Relaxed structures: In0.3125Ga0.6875As/Al0.875Ga0.125As0.8125P0.1875 on GaAs(001)

Each layer is strained to the substrate's lattice, and an alloy is one quasirandom cell.

A superlattice of the two layers (Al20As43Ga19In9P5), relaxed in r2SCAN:
96
Lattice="7.9917 0 0 0 7.9917 0 0 0 34.5584" pbc="T T T"
In 0.019 4.011 0.792
Ga 3.981 4.06 0.752
In 3.962 7.938 0.764
In 0.039 7.972 0.798
As 5.892 4.095 2.253
As 5.987 7.9 2.341
As 2.099 4.006 2.351
As 2.011 0.004 2.467
Ga 2.031 2.028 3.829
In 5.972 2.024 3.797
Ga 2.012 5.975 3.821
Ga 5.978 5.977 3.779
As 4.019 5.991 5.227
As 7.968 5.975 5.206
As 0.085 2.011 5.307
As 3.918 2.003 5.351
Ga 4.004 4.034 6.684
Ga 7.985 4.024 6.678
Ga 4.001 7.955 6.68
Ga 7.986 7.958 6.674
As 1.999 4.097 8.042
As 5.979 0.003 8.13
As 5.993 3.999 8.111
As 2.008 7.892 8.061
Ga 2.017 5.981 9.54
Ga 5.978 5.983 9.55
In 2.019 2.011 9.559
Ga 5.971 2.017 9.56
As 0.017 5.993 10.898
As 7.895 1.994 11.02
As 3.981 5.913 10.991
As 4.088 2.097 11.113
In 0.017 4.035 12.582
Ga 3.993 4.044 12.58
In 0.01 7.947 12.585
In 3.996 7.962 12.583
As 5.905 4.117 14.072
As 2.004 0.009 14.235
As 2.093 4 14.151
As 5.998 7.879 14.184
Ga 2.018 2.016 15.62
In 5.987 2.034 15.595
Ga 2.018 5.987 15.605
Ga 5.975 5.965 15.632
As 0.004 5.977 17.019
As 0.09 2.012 17.119
As 3.917 1.995 17.134
As 3.992 5.999 17.057
Al 0.026 4.025 18.482
Ga 3.97 4.015 18.482
Al 4.021 7.975 18.503
Al 7.968 7.962 18.474
P 5.995 7.979 19.837
As 1.999 4.024 19.924
As 5.991 4.004 19.855
As 1.996 7.961 19.876
Al 5.991 1.949 21.199
Ga 5.954 6.036 21.244
Al 1.999 1.978 21.264
Al 2.043 6.013 21.335
As 4.016 1.979 22.641
As 7.97 1.98 22.639
P 4.023 6.012 22.657
As 7.97 6.01 22.656
Al 4.01 4.034 23.994
Al 7.976 3.992 24.028
Al 4.043 7.952 24.039
Al 7.941 0.001 24.075
As 2.003 4.001 25.42
As 5.987 3.998 25.43
As 2.004 7.984 25.413
P 5.985 7.985 25.423
Al 5.99 1.949 26.782
Al 1.997 1.984 26.828
Al 1.992 6.004 26.837
Al 5.997 6.038 26.791
As 4.012 1.971 28.208
As 7.97 1.967 28.23
As 4.011 6.015 28.21
As 7.972 6.021 28.233
Ga 4.012 3.992 29.582
Al 7.975 3.998 29.599
Al 4.041 7.99 29.652
Al 7.943 7.985 29.701
As 2.006 3.993 30.975
As 5.983 3.99 31.015
As 2.027 7.99 31.035
P 5.96 7.98 31.057
Al 2.021 2.017 32.41
Al 5.962 1.964 32.399
Al 2.063 5.968 32.408
Ga 5.925 6.005 32.422
As 7.987 1.992 33.741
As 0.015 5.994 33.709
As 3.992 2.089 33.849
P 3.975 5.908 33.809
